Relaxed structures: I41md NbAs(101) on P63/mmc Nb4AlC3(0001)

3 cells of NbAs(101) on 8 of Nb4AlC3(0001), with [13-1] along [5-4-10]; the film is strained by +4.8% and +2.7% in the plane and −2.9% along its normal. The learned potential PET-MAD placed the film on the substrate, for up to three pairs of terminations. DFT then relaxed up to 6 Å on each side of the interface, with the rest of the substrate held and the rest of the film rigid, and the same atoms of each slab alone.

The interface (8 Al, 24 As, 24 C and 56 Nb atoms), relaxed in r2SCAN+rVV10:
112
Lattice="-1.5676 8.1457 0 -7.8382 -2.7152 0 0 0 38.4" pbc="T T F"
Al -6.266 -1.813 7.332
Al -7.833 0.902 7.332
Al -4.698 0.902 7.332
Al -1.563 0.902 7.332
Al -6.266 3.617 7.332
Al -3.13 3.617 7.332
Al -4.698 6.332 7.332
Al -1.562 6.332 7.332
Nb -6.273 0.001 9.539
Nb -3.138 0.001 9.539
Nb -0.002 0.001 9.539
Nb -7.84 2.716 9.539
Nb -4.705 2.716 9.539
Nb -1.57 2.716 9.539
Nb -6.273 5.431 9.539
Nb -3.138 5.431 9.539
C -7.84 -0.905 10.715
C -4.705 -0.905 10.715
C -6.272 1.81 10.715
C -3.137 1.81 10.715
C -7.84 4.525 10.715
C -4.705 4.525 10.715
C -1.569 4.525 10.715
C -3.137 7.24 10.715
Nb -6.273 -1.81 12.014
Nb -7.84 0.906 12.014
Nb -4.705 0.906 12.014
Nb -1.57 0.906 12.014
Nb -6.273 3.621 12.014
Nb -3.138 3.621 12.014
Nb -4.705 6.336 12.014
Nb -1.57 6.336 12.014
C -6.268 0.005 13.343
C -3.139 0.002 13.335
C -0.003 0.007 13.335
C -7.842 2.715 13.337
C -4.711 2.717 13.338
C -1.566 2.714 13.345
C -6.273 5.432 13.344
C -3.134 5.426 13.343
Nb -7.827 -0.908 14.692
Nb -4.698 -0.911 14.696
Nb -6.277 1.806 14.676
Nb -3.139 1.823 14.669
Nb -7.835 4.531 14.678
Nb -4.697 4.542 14.69
Nb -1.56 4.512 14.693
Nb -3.145 7.237 14.679
C -1.584 6.305 15.925
C -6.232 -1.815 15.998
C -7.849 0.895 15.998
C -4.725 0.904 16.004
C -1.546 0.918 15.951
C -3.118 3.607 15.974
C -6.304 3.661 15.963
C -4.662 6.331 16.01
Nb -3.102 0.036 17.09
Nb -4.75 2.742 17.11
Nb -9.36 5.402 17.106
Nb -6.331 0.004 17.198
Nb -7.851 2.725 17.176
Nb -1.573 2.698 17.2
Nb -3.105 5.375 17.193
Nb -6.248 5.464 17.196
As -6.167 1.786 19.187
As -1.641 6.417 19.192
As -3.116 0.032 19.561
Nb -0.683 0.905 19.639
Nb -3.586 2.558 19.64
Nb -6.942 4.25 19.645
Nb -0.785 4.066 20.25
Nb -5.454 -0.402 20.457
Nb -3.902 5.936 20.452
As -8.258 5.658 21.448
As -5.075 3.819 21.451
As -1.937 2.074 21.579
As -6.808 0.926 22.272
As -2.069 5.425 22.268
As -3.66 -0.918 22.376
Nb -1.118 -0.149 22.822
Nb -4.271 1.671 22.823
Nb -7.385 3.497 22.789
Nb -5.951 -1.223 23.65
Nb -1.213 3.329 23.684
Nb -4.356 5.092 23.651
As -2.445 1.193 24.694
As -5.581 3.003 24.694
As -8.716 4.813 24.694
As -7.273 0.072 25.545
As -2.57 4.598 25.545
As -5.705 6.408 25.545
Nb -4.751 0.821 26.02
Nb -7.886 2.631 26.02
Nb -3.183 7.156 26.02
Nb -6.404 -2.045 26.891
Nb -1.701 2.48 26.891
Nb -4.837 4.29 26.891
As -2.941 0.337 27.852
As -6.076 2.147 27.852
As -1.373 6.672 27.852
As -7.741 -0.744 28.839
As -3.038 3.782 28.839
As -6.174 5.592 28.839
Nb -5.189 0.064 29.281
Nb -8.324 1.874 29.281
Nb -3.621 6.4 29.281
Nb -2.255 1.518 29.925
Nb -5.39 3.328 29.925
Nb -8.525 5.138 29.925
As -3.353 -0.353 31.169
As -6.488 1.457 31.169
As -1.785 5.982 31.169

The strained slab of I41md NbAs(101) alone (24 As and 24 Nb atoms), relaxed in r2SCAN+rVV10:
48
Lattice="-1.5676 8.1457 0 -7.8382 -2.7152 0 0 0 25.6" pbc="T T F"
As -3.222 -0.134 6.711
As -6.357 1.677 6.711
As -1.654 6.202 6.711
Nb -0.812 0.421 7.523
Nb -3.947 2.232 7.523
Nb -7.082 4.042 7.523
Nb -5.386 -0.261 8.22
Nb -8.521 1.549 8.22
Nb -3.818 6.074 8.22
As -1.925 2.113 9.146
As -5.061 3.923 9.146
As -8.196 5.733 9.146
As -3.626 -0.834 10.072
As -6.762 0.977 10.072
As -2.059 5.502 10.072
Nb -1.098 -0.075 10.484
Nb -4.234 1.735 10.484
Nb -7.369 3.545 10.484
Nb -5.927 -1.199 11.362
Nb -1.224 3.327 11.362
Nb -4.36 5.137 11.362
As -2.437 1.227 12.397
As -5.572 3.037 12.397
As -8.707 4.847 12.397
As -7.264 0.106 13.249
As -2.562 4.631 13.249
As -5.697 6.441 13.249
Nb -4.742 0.854 13.723
Nb -7.878 2.664 13.723
Nb -3.175 7.19 13.723
Nb -6.396 -2.011 14.594
Nb -1.693 2.514 14.594
Nb -4.828 4.324 14.594
As -2.932 0.37 15.555
As -6.067 2.181 15.555
As -1.364 6.706 15.555
As -7.733 -0.71 16.542
As -3.03 3.815 16.542
As -6.165 5.625 16.542
Nb -5.18 0.098 16.984
Nb -8.315 1.908 16.984
Nb -3.612 6.433 16.984
Nb -2.246 1.552 17.628
Nb -5.381 3.362 17.628
Nb -8.516 5.172 17.628
As -3.344 -0.319 18.872
As -6.479 1.491 18.872
As -1.776 6.016 18.872

The interface (8 Al, 24 As, 24 C and 56 Nb atoms), relaxed in r2SCAN+rVV10:
112
Lattice="-1.5676 8.1457 0 -7.8382 -2.7152 0 0 0 38.4" pbc="T T F"
Al -6.266 -1.813 7.596
Al -7.833 0.902 7.596
Al -4.698 0.902 7.596
Al -1.563 0.902 7.596
Al -6.266 3.617 7.596
Al -3.13 3.617 7.596
Al -4.698 6.332 7.596
Al -1.562 6.332 7.596
Nb -6.273 0.001 9.803
Nb -3.138 0.001 9.803
Nb -0.002 0.001 9.803
Nb -7.84 2.716 9.803
Nb -4.705 2.716 9.803
Nb -1.57 2.716 9.803
Nb -6.273 5.431 9.803
Nb -3.138 5.431 9.803
C -7.84 -0.905 10.979
C -4.705 -0.905 10.979
C -6.272 1.81 10.979
C -3.137 1.81 10.979
C -7.84 4.525 10.979
C -4.705 4.525 10.979
C -1.569 4.525 10.979
C -3.137 7.24 10.979
Nb -6.273 -1.81 12.278
Nb -7.84 0.906 12.278
Nb -4.705 0.906 12.278
Nb -1.57 0.906 12.278
Nb -6.273 3.621 12.278
Nb -3.138 3.621 12.278
Nb -4.705 6.336 12.278
Nb -1.57 6.336 12.278
C -6.271 0.002 13.599
C -3.131 0.007 13.606
C -7.844 2.707 13.604
C -4.704 2.72 13.609
C -1.576 2.722 13.605
C -9.404 5.428 13.603
C -6.266 5.429 13.609
C -3.138 5.434 13.607
Nb -7.862 -0.907 14.944
Nb -4.696 -0.903 14.936
Nb -6.257 1.811 14.946
Nb -3.145 1.816 14.948
Nb -7.839 4.521 14.943
Nb -1.565 4.539 14.941
Nb -4.694 4.514 14.967
Nb -3.123 7.243 14.954
C -6.251 -1.864 16.213
C -7.854 0.93 16.245
C -6.233 3.629 16.232
C -4.723 6.336 16.211
C -4.697 0.916 16.253
C -1.538 0.906 16.259
C -3.175 3.61 16.285
C -1.557 6.354 16.264
Nb -6.275 -0.04 17.285
Nb -3.101 0.058 17.392
Nb -7.824 2.736 17.401
Nb -9.363 5.443 17.413
Nb -3.155 5.428 17.412
Nb -4.736 2.686 17.533
Nb -1.61 2.735 17.452
Nb -6.244 5.401 17.464
As -1.481 4.681 19.371
As -4.625 6.507 19.37
As -6.076 0.403 19.622
As -3.079 1.76 19.781
As -6.341 3.654 19.791
As -1.627 8.073 20.028
Nb -3.783 4.318 20.525
Nb -0.625 2.487 20.592
Nb -6.974 6.157 20.568
Nb -2.298 -0.287 21.415
Nb -8.518 3.31 21.415
Nb -5.335 1.654 21.53
As -1.925 3.917 22.432
As -5.079 5.73 22.425
As -6.612 -0.566 22.484
As -3.567 1.034 23.314
As -6.748 2.871 23.32
As -2.035 7.358 23.273
Nb -1.056 1.788 23.772
Nb -4.201 3.611 23.764
Nb -7.35 5.419 23.771
Nb -5.886 0.691 24.626
Nb -1.183 5.216 24.626
Nb -4.319 7.026 24.626
As -7.113 -1.434 25.658
As -2.41 3.091 25.658
As -5.545 4.901 25.658
As -4.134 0.105 26.515
As -7.27 1.915 26.515
As -2.567 6.44 26.515
Nb -1.599 0.874 26.903
Nb -4.734 2.684 26.903
Nb -7.87 4.494 26.903
Nb -6.375 -0.151 27.907
Nb -1.672 4.374 27.907
Nb -4.807 6.184 27.907
As -7.631 -2.336 28.681
As -2.928 2.189 28.681
As -6.063 3.999 28.681
As -4.574 -0.652 29.934
As -7.709 1.158 29.934
As -3.006 5.683 29.934
Nb -1.946 0.268 30.126
Nb -5.081 2.079 30.126
Nb -8.216 3.889 30.126
Nb -7.075 -1.349 30.83
Nb -2.372 3.176 30.83
Nb -5.507 4.986 30.83

The strained slab of I41md NbAs(101) alone (24 As and 24 Nb atoms), relaxed in r2SCAN+rVV10:
48
Lattice="-1.5676 8.1457 0 -7.8382 -2.7152 0 0 0 25.6" pbc="T T F"
As -6.118 0.293 7.024
As -1.415 4.818 7.024
As -4.55 6.628 7.024
As -7.791 -2.604 7.836
As -3.088 1.921 7.836
As -6.223 3.731 7.836
Nb -0.58 2.644 8.315
Nb -3.715 4.454 8.315
Nb -6.85 6.264 8.315
Nb -2.241 -0.234 9.065
Nb -5.377 1.576 9.065
Nb -8.512 3.386 9.065
As -6.598 -0.539 10.199
As -1.895 3.986 10.199
As -5.03 5.796 10.199
As -3.594 1.044 11.033
As -6.729 2.854 11.033
As -2.026 7.379 11.033
Nb -1.057 1.817 11.523
Nb -4.193 3.627 11.523
Nb -7.328 5.437 11.523
Nb -5.869 0.724 12.383
Nb -1.166 5.249 12.383
Nb -4.301 7.059 12.383
As -7.095 -1.401 13.416
As -2.392 3.125 13.416
As -5.528 4.935 13.416
As -4.117 0.138 14.272
As -7.252 1.948 14.272
As -2.549 6.474 14.272
Nb -1.582 0.907 14.66
Nb -4.717 2.717 14.66
Nb -7.852 4.527 14.66
Nb -6.357 -0.118 15.665
Nb -1.654 4.407 15.665
Nb -4.79 6.217 15.665
As -7.613 -2.303 16.439
As -2.91 2.223 16.439
As -6.045 4.033 16.439
As -4.556 -0.619 17.691
As -7.691 1.191 17.691
As -2.989 5.717 17.691
Nb -1.928 0.302 17.883
Nb -5.064 2.112 17.883
Nb -8.199 3.922 17.883
Nb -7.057 -1.316 18.588
Nb -2.354 3.21 18.588
Nb -5.49 5.02 18.588

The interface (8 Al, 24 As, 24 C and 56 Nb atoms), relaxed in r2SCAN+rVV10:
112
Lattice="-1.5676 8.1457 0 -7.8382 -2.7152 0 0 0 38.4" pbc="T T F"
Nb -6.269 -0.001 7.512
Nb -3.133 -0.001 7.512
Nb -7.836 2.714 7.512
Nb -4.701 2.714 7.512
Nb -1.566 2.714 7.512
Nb -9.404 5.429 7.512
Nb -6.269 5.429 7.512
Nb -3.133 5.429 7.512
C -6.27 -1.812 8.62
C -7.837 0.903 8.62
C -4.702 0.903 8.62
C -1.567 0.903 8.62
C -6.27 3.619 8.62
C -3.134 3.619 8.62
C -4.702 6.334 8.62
C -1.567 6.334 8.62
Nb -7.837 -0.905 9.995
Nb -4.701 -0.905 9.995
Nb -6.269 1.811 9.995
Nb -3.134 1.811 9.995
Nb -7.837 4.526 9.995
Nb -4.701 4.526 9.995
Nb -1.566 4.526 9.995
Nb -3.134 7.241 9.995
C -6.269 -0.002 11.291
C -3.134 -0.003 11.291
C -7.837 2.713 11.291
C -4.702 2.713 11.291
C -1.567 2.713 11.291
C -6.269 5.428 11.291
C -3.134 5.428 11.291
C -1.567 8.143 11.291
Nb -6.262 -1.812 12.627
Nb -7.842 0.898 12.634
Nb -4.687 0.896 12.611
Nb -1.563 0.906 12.64
Nb -6.274 3.627 12.632
Nb -3.124 3.616 12.632
Nb -4.698 6.326 12.64
Nb -1.571 6.329 12.641
C -7.835 -0.914 13.936
C -4.699 -0.916 13.93
C -6.318 1.831 13.878
C -7.824 4.544 13.924
C -4.72 4.522 13.941
C -1.581 4.516 13.93
C -3.127 7.222 13.929
C -3.094 1.822 13.956
Nb -4.726 2.655 15.03
Nb -3.093 -0.023 15.12
Nb -6.236 0.054 15.057
Nb -7.873 2.723 15.114
Nb -9.391 5.422 15.126
Nb -1.529 2.725 15.18
Nb -3.154 5.4 15.15
Nb -6.261 5.468 15.176
Al -6.851 -1.12 17.308
Al -4.043 3.638 17.257
Al -1.758 0.886 17.354
Al -7.729 4.315 17.375
Al -4.559 0.315 17.561
Al -6.851 1.601 17.563
Al -1.584 4.921 17.599
Al -4.375 6.472 17.558
As -7.805 -2.686 19.091
As -6.046 3.689 19.133
As -3.139 1.999 19.172
Nb -0.633 2.676 19.404
Nb -6.746 6.197 19.425
Nb -3.598 4.583 19.635
Nb -2.275 -0.35 20.256
Nb -5.404 1.46 20.262
Nb -8.528 3.278 20.252
As -6.621 -0.636 21.26
As -1.829 3.902 21.381
As -5.075 5.765 21.385
As -2.027 7.308 22.147
As -3.586 0.975 22.172
As -6.728 2.795 22.168
Nb -1.048 1.722 22.665
Nb -4.192 3.553 22.671
Nb -7.353 5.367 22.663
Nb -5.876 0.644 23.494
Nb -1.159 5.18 23.528
Nb -4.302 6.992 23.528
As -7.088 -1.46 24.55
As -2.385 3.065 24.55
As -5.521 4.875 24.55
As -4.078 0.134 25.401
As -7.213 1.944 25.401
As -2.51 6.47 25.401
Nb -1.556 0.883 25.876
Nb -4.691 2.693 25.876
Nb -7.827 4.503 25.876
Nb -6.345 -0.173 26.747
Nb -1.642 4.352 26.747
Nb -4.777 6.162 26.747
As -7.584 -2.317 27.708
As -2.881 2.209 27.708
As -6.016 4.019 27.708
As -4.546 -0.682 28.695
As -7.682 1.128 28.695
As -2.979 5.654 28.695
Nb -1.994 0.126 29.137
Nb -5.129 1.936 29.137
Nb -8.264 3.746 29.137
Nb -6.897 -1.135 29.781
Nb -2.195 3.39 29.781
Nb -5.33 5.2 29.781
As -3.293 1.519 31.025
As -6.428 3.329 31.025
As -1.725 7.855 31.025
